Relaxed structures: Sr3GeO

In Sr3GeO, a fraction x of the Ge atoms was replaced by Sn. Every composition used one cell of 10 atoms with 2 of these sites, and the atoms and the lattice relaxed.

Sr3GeO (Imma), relaxed in PBEsol (GPAW):
{"group": "Imma", "cell": {"a": 7.074, "b": 10.021, "c": 7.11}, "sites": [["Ge", "4e", 0, 0.25, 0.5048], ["O", "4a", 0, 0, 0], ["Sr", "4e", 0, 0.25, 0.0618], ["Sr", "8g", 0.25, 0.0321, 0.75]]}

Sr3GeO (Imma), relaxed in r2SCAN (VASP):
{"group": "Imma", "cell": {"a": 7.129, "b": 10.111, "c": 7.167}, "sites": [["Ge", "4e", 0, 0.25, 0.495], ["O", "4a", 0, 0, 0], ["Sr", "4e", 0, 0.25, 0.9369], ["Sr", "8g", 0.25, 0.0328, 0.25]]}

Sr3GeO (Imma), relaxed in OFR2 (VASP):
{"group": "Imma", "cell": {"a": 7.068, "b": 10.028, "c": 7.113}, "sites": [["Ge", "4e", 0, 0.25, 0.4946], ["O", "4a", 0, 0, 0], ["Sr", "4e", 0, 0.25, 0.9349], ["Sr", "8g", 0.25, 0.0339, 0.25]]}

Sr3GeO (Imma), relaxed in B1WC (VASP):
{"group": "Imma", "cell": {"a": 7.057, "b": 9.995, "c": 7.095}, "sites": [["Ge", "4e", 0, 0.25, 0.5043], ["O", "4a", 0, 0, 0], ["Sr", "4e", 0, 0.25, 0.0605], ["Sr", "8g", 0.25, 0.0314, 0.75]]}

Sr3GeO (Imma), relaxed in LDA (SIESTA):
{"group": "Imma", "cell": {"a": 6.972, "b": 9.868, "c": 7.014}, "sites": [["Ge", "4e", 0, 0.25, 0.5038], ["O", "4a", 0, 0, 0], ["Sr", "4e", 0, 0.25, 0.0578], ["Sr", "8g", 0.25, 0.0299, 0.75]]}

Sr6SnGeO2 (Imm2), relaxed in OFR2 (VASP):
{"group": "Imm2", "cell": {"a": 7.153, "b": 10.12, "c": 7.179}, "sites": [["Ge", "2b", 0, 0.5, 0.4953], ["O", "4d", 0, 0.2501, 0], ["Sn", "2a", 0, 0, 0.5003], ["Sr", "2a", 0, 0, 0.0355], ["Sr", "2b", 0, 0.5, 0.9476], ["Sr", "8e", 0.2451, 0.2726, 0.2553]]}

Sr6SnGeO2 (Imm2), relaxed in B1WC (VASP):
{"group": "Imm2", "cell": {"a": 7.153, "b": 10.034, "c": 7.176}, "sites": [["Ge", "2b", 0, 0.5, 0.4961], ["O", "4d", 0, 0.2501, 0.0001], ["Sn", "2a", 0, 0, 0.5001], ["Sr", "2a", 0, 0, 0.031], ["Sr", "2b", 0, 0.5, 0.9527], ["Sr", "8e", 0.2453, 0.2701, 0.255]]}

Sr6SnGeO2 (Imm2), relaxed in HSE06 (VASP):
{"group": "Imm2", "cell": {"a": 7.221, "b": 10.217, "c": 7.253}, "sites": [["Ge", "2b", 0, 0.5, 0.4974], ["O", "4d", 0, 0.2501, 0.9999], ["Sn", "2a", 0, 0, 0.5018], ["Sr", "2a", 0, 0, 0.037], ["Sr", "2b", 0, 0.5, 0.948], ["Sr", "8e", 0.2461, 0.2729, 0.254]]}

Sr6SnGeO2 (Imm2), relaxed in LDA (SIESTA):
{"group": "Imm2", "cell": {"a": 7.045, "b": 9.955, "c": 7.064}, "sites": [["Ge", "2b", 0, 0.5, 0.4976], ["O", "4d", 0, 0.2502, 0.9999], ["Sn", "2a", 0, 0, 0.5], ["Sr", "2a", 0, 0, 0.0276], ["Sr", "2b", 0, 0.5, 0.9575], ["Sr", "8e", 0.2459, 0.2678, 0.2544]]}

Sr3SnO (Pm-3m), relaxed in PBEsol (GPAW):
{"group": "Pm-3m", "cell": {"a": 5.102}, "sites": [["O", "1a", 0, 0, 0], ["Sn", "1b", 0.5, 0.5, 0.5], ["Sr", "3d", 0, 0, 0.5]]}

Sr3SnO (Pm-3m), relaxed in OFR2 (VASP):
{"group": "Pm-3m", "cell": {"a": 5.11}, "sites": [["O", "1a", 0, 0, 0], ["Sn", "1b", 0.5, 0.5, 0.5], ["Sr", "3d", 0, 0, 0.5]]}

Sr3SnO (Pm-3m), relaxed in HSE06 (VASP):
{"group": "Pm-3m", "cell": {"a": 5.169}, "sites": [["O", "1a", 0, 0, 0], ["Sn", "1b", 0.5, 0.5, 0.5], ["Sr", "3d", 0, 0, 0.5]]}
